Relaxed structures: P63/mmc Ta2GaC(0001) on P4/nmm WO3(001)

10 cells of Ta2GaC(0001) on 3 of WO3(001), with [1-100] along [100]; the film is strained by +2.7% and −1.1% in the plane and −0.7% along its normal. The learned potential PET-MAD placed the film on the substrate, for up to three pairs of terminations. DFT then relaxed up to 6 Å on each side of the interface, with the rest of the substrate held and the rest of the film rigid, and the same atoms of each slab alone.

The interface (20 C, 20 Ga, 108 O, 40 Ta and 36 W atoms), relaxed in r2SCAN+rVV10:
224
Lattice="5.3025 0 0 0 15.9074 0 0 0 50.4" pbc="T T F"
O 0 2.65 7.372
O 0 7.953 7.372
O 0 13.255 7.372
W 0.006 2.653 9.057
W 0.006 7.956 9.057
W 0.006 13.258 9.057
O 1.351 1.299 9.332
O 3.949 1.298 9.334
O 1.346 4.006 9.322
O 3.942 3.998 9.322
O 1.351 6.601 9.332
O 3.949 6.601 9.334
O 1.346 9.309 9.322
O 3.942 9.301 9.322
O 1.351 11.904 9.332
O 3.949 11.903 9.334
O 1.346 14.611 9.322
O 3.942 14.603 9.322
W 2.656 0.001 9.748
W 2.656 5.304 9.748
W 2.656 10.606 9.748
O 5.3 2.655 11.38
O 5.3 7.958 11.38
O 5.3 13.26 11.38
O 2.653 5.3 11.466
O 2.653 10.602 11.466
O 2.653 15.905 11.466
W 0 2.651 13.134
W 0 7.954 13.134
W 0 13.256 13.134
O 1.326 1.326 13.391
O 3.977 1.326 13.391
O 1.326 3.977 13.391
O 3.977 3.977 13.391
O 1.326 6.628 13.391
O 3.977 6.628 13.391
O 1.326 9.279 13.391
O 3.977 9.279 13.391
O 1.326 11.931 13.391
O 3.977 11.931 13.391
O 1.326 14.582 13.391
O 3.977 14.582 13.391
W 2.651 0 13.647
W 2.651 5.303 13.647
W 2.651 10.605 13.647
O 0 2.651 15.302
O 0 7.954 15.302
O 0 13.256 15.302
O 2.651 0 15.401
O 2.651 5.303 15.401
O 2.651 10.605 15.401
W 0 2.651 17.055
W 0 7.954 17.055
W 0 13.256 17.055
O 1.326 1.326 17.311
O 3.977 1.326 17.311
O 1.326 3.977 17.311
O 3.977 3.977 17.311
O 1.326 6.628 17.311
O 3.977 6.628 17.311
O 1.326 9.279 17.311
O 3.977 9.279 17.311
O 1.326 11.931 17.311
O 3.977 11.931 17.311
O 1.326 14.582 17.311
O 3.977 14.582 17.311
W 2.651 0 17.568
W 2.651 5.303 17.568
W 2.651 10.605 17.568
O 0 2.651 19.222
O 0 7.954 19.222
O 0 13.256 19.222
O 2.651 0 19.321
O 2.651 5.303 19.321
O 2.651 10.605 19.321
W 0 2.651 20.975
W 0 7.954 20.975
W 0 13.256 20.975
O 1.326 1.326 21.232
O 3.977 1.326 21.232
O 1.326 3.977 21.232
O 3.977 3.977 21.232
O 1.326 6.628 21.232
O 3.977 6.628 21.232
O 1.326 9.279 21.232
O 3.977 9.279 21.232
O 1.326 11.931 21.232
O 3.977 11.931 21.232
O 1.326 14.582 21.232
O 3.977 14.582 21.232
W 2.651 0 21.488
W 2.651 5.303 21.488
W 2.651 10.605 21.488
O 0 2.651 23.142
O 0 7.954 23.142
O 0 13.256 23.142
O 2.651 0 23.241
O 2.651 5.303 23.241
O 2.651 10.605 23.241
W 0 2.651 24.895
W 0 7.954 24.895
W 0 13.256 24.895
W 2.667 0.009 25.234
O 1.326 1.326 25.152
O 3.977 1.326 25.152
O 1.326 3.977 25.152
O 3.977 3.977 25.152
W 2.633 5.303 25.175
O 1.326 6.628 25.152
O 3.977 6.628 25.152
O 1.326 9.279 25.152
O 3.977 9.279 25.152
W 2.667 10.596 25.233
O 1.326 11.931 25.152
O 3.977 11.931 25.152
O 1.326 14.582 25.152
O 3.977 14.582 25.152
O 4.853 13.255 27.041
O 2.359 5.302 27.113
O 2.883 0.208 27.2
O 0.149 2.425 27.2
O 0.149 8.177 27.2
O 2.884 10.394 27.2
O 1.43 11.99 28.46
O 1.431 14.517 28.46
W 0.096 13.254 28.685
O 4.047 3.981 28.831
W 2.771 5.3 28.849
O 4.048 6.619 28.832
W 0.026 2.555 28.936
W 0.026 8.044 28.936
W 2.689 10.706 28.977
W 2.689 15.801 28.978
O 1.382 3.772 29.506
O 1.382 6.827 29.506
O 4.226 11.825 29.502
O 4.226 14.683 29.502
O 1.209 1.036 29.564
O 3.877 1.519 29.642
O 3.877 9.081 29.642
O 1.209 9.563 29.564
O 2.155 11.659 30.729
O 2.155 14.847 30.729
O 2.529 5.3 30.814
Ta 1.346 0.624 31.711
Ta 4.054 2.062 31.738
Ta 1.364 3.7 31.655
Ta 1.364 6.899 31.655
Ta 4.054 8.537 31.738
Ta 1.346 9.975 31.711
Ta 4.064 11.706 31.705
Ta 4.064 14.8 31.705
Ta 1.362 13.253 31.851
Ta 4.151 5.3 31.957
C 3.152 0.491 32.928
C 3.183 3.655 32.947
C 3.183 6.944 32.947
C 3.152 10.108 32.928
C 0.494 2.143 33.019
C 0.669 5.299 33.034
C 0.494 8.456 33.019
C 0.532 11.597 32.969
C 3.21 13.253 32.957
C 0.532 14.909 32.968
Ta 4.934 0.522 34.187
Ta 2.317 2.108 34.183
Ta 4.991 3.687 34.208
Ta 2.355 5.299 34.2
Ta 4.991 6.911 34.208
Ta 2.317 8.491 34.183
Ta 4.934 10.077 34.188
Ta 2.301 11.657 34.184
Ta 4.955 13.253 34.182
Ta 2.301 14.849 34.184
Ga 1.469 0.527 36.339
Ga 4.12 2.117 36.339
Ga 1.469 3.708 36.339
Ga 4.12 5.299 36.339
Ga 1.469 6.89 36.339
Ga 4.12 8.48 36.339
Ga 1.469 10.071 36.339
Ga 4.12 11.662 36.339
Ga 1.469 13.253 36.339
Ga 4.12 14.843 36.339
Ta 4.953 0.528 38.476
Ta 2.302 2.119 38.476
Ta 4.953 3.709 38.476
Ta 2.302 5.3 38.476
Ta 4.953 6.891 38.476
Ta 2.302 8.482 38.476
Ta 4.953 10.072 38.476
Ta 2.302 11.663 38.476
Ta 4.953 13.254 38.476
Ta 2.302 14.845 38.476
C 3.181 0.527 39.719
C 0.529 2.117 39.719
C 3.181 3.708 39.719
C 0.529 5.299 39.719
C 3.181 6.89 39.719
C 0.529 8.48 39.719
C 3.181 10.071 39.719
C 0.529 11.662 39.719
C 3.181 13.253 39.719
C 0.529 14.843 39.719
Ta 1.403 0.527 40.944
Ta 4.054 2.118 40.944
Ta 1.403 3.709 40.944
Ta 4.054 5.3 40.944
Ta 1.403 6.89 40.944
Ta 4.054 8.481 40.944
Ta 1.403 10.072 40.944
Ta 4.054 11.663 40.944
Ta 1.403 13.253 40.944
Ta 4.054 14.844 40.944
Ga 4.94 0.526 43.057
Ga 2.289 2.116 43.057
Ga 4.94 3.707 43.057
Ga 2.289 5.298 43.057
Ga 4.94 6.889 43.057
Ga 2.289 8.479 43.057
Ga 4.94 10.07 43.057
Ga 2.289 11.661 43.057
Ga 4.94 13.252 43.057
Ga 2.289 14.842 43.057

The strained slab of P63/mmc Ta2GaC(0001) alone (20 C, 20 Ga and 40 Ta atoms), relaxed in r2SCAN+rVV10:
80
Lattice="5.3025 0 0 0 15.9074 0 0 0 25.6" pbc="T T F"
Ta 1.451 0.523 7.189
Ta 4.103 2.114 7.189
Ta 1.451 3.705 7.189
Ta 4.103 5.295 7.189
Ta 1.451 6.886 7.189
Ta 4.103 8.477 7.189
Ta 1.451 10.068 7.189
Ta 4.103 11.658 7.189
Ta 1.451 13.249 7.189
Ta 4.103 14.84 7.189
C 3.238 0.523 8.349
C 0.587 2.114 8.349
C 3.238 3.704 8.349
C 0.587 5.295 8.349
C 3.238 6.886 8.349
C 0.587 8.477 8.349
C 3.238 10.067 8.349
C 0.587 11.658 8.349
C 3.238 13.249 8.349
C 0.587 14.84 8.349
Ta 5.021 0.523 9.589
Ta 2.37 2.114 9.589
Ta 5.021 3.704 9.589
Ta 2.37 5.295 9.589
Ta 5.021 6.886 9.589
Ta 2.37 8.477 9.589
Ta 5.021 10.067 9.589
Ta 2.37 11.658 9.589
Ta 5.021 13.249 9.589
Ta 2.37 14.84 9.589
Ga 1.516 0.523 11.739
Ga 4.167 2.113 11.739
Ga 1.516 3.704 11.739
Ga 4.167 5.295 11.739
Ga 1.516 6.886 11.739
Ga 4.167 8.476 11.739
Ga 1.516 10.067 11.739
Ga 4.167 11.658 11.739
Ga 1.516 13.249 11.739
Ga 4.167 14.839 11.739
Ta 5 0.524 13.877
Ta 2.349 2.115 13.877
Ta 5 3.705 13.877
Ta 2.349 5.296 13.877
Ta 5 6.887 13.877
Ta 2.349 8.478 13.877
Ta 5 10.068 13.877
Ta 2.349 11.659 13.877
Ta 5 13.25 13.877
Ta 2.349 14.84 13.877
C 3.228 0.522 15.119
C 0.576 2.113 15.119
C 3.228 3.704 15.119
C 0.576 5.295 15.119
C 3.228 6.886 15.119
C 0.576 8.476 15.119
C 3.228 10.067 15.119
C 0.576 11.658 15.119
C 3.228 13.249 15.119
C 0.576 14.839 15.119
Ta 1.45 0.523 16.344
Ta 4.101 2.114 16.344
Ta 1.45 3.705 16.344
Ta 4.101 5.296 16.344
Ta 1.45 6.886 16.344
Ta 4.101 8.477 16.344
Ta 1.45 10.068 16.344
Ta 4.101 11.659 16.344
Ta 1.45 13.249 16.344
Ta 4.101 14.84 16.344
Ga 4.987 0.521 18.457
Ga 2.336 2.112 18.457
Ga 4.987 3.703 18.457
Ga 2.336 5.294 18.457
Ga 4.987 6.884 18.457
Ga 2.336 8.475 18.457
Ga 4.987 10.066 18.457
Ga 2.336 11.657 18.457
Ga 4.987 13.247 18.457
Ga 2.336 14.838 18.457
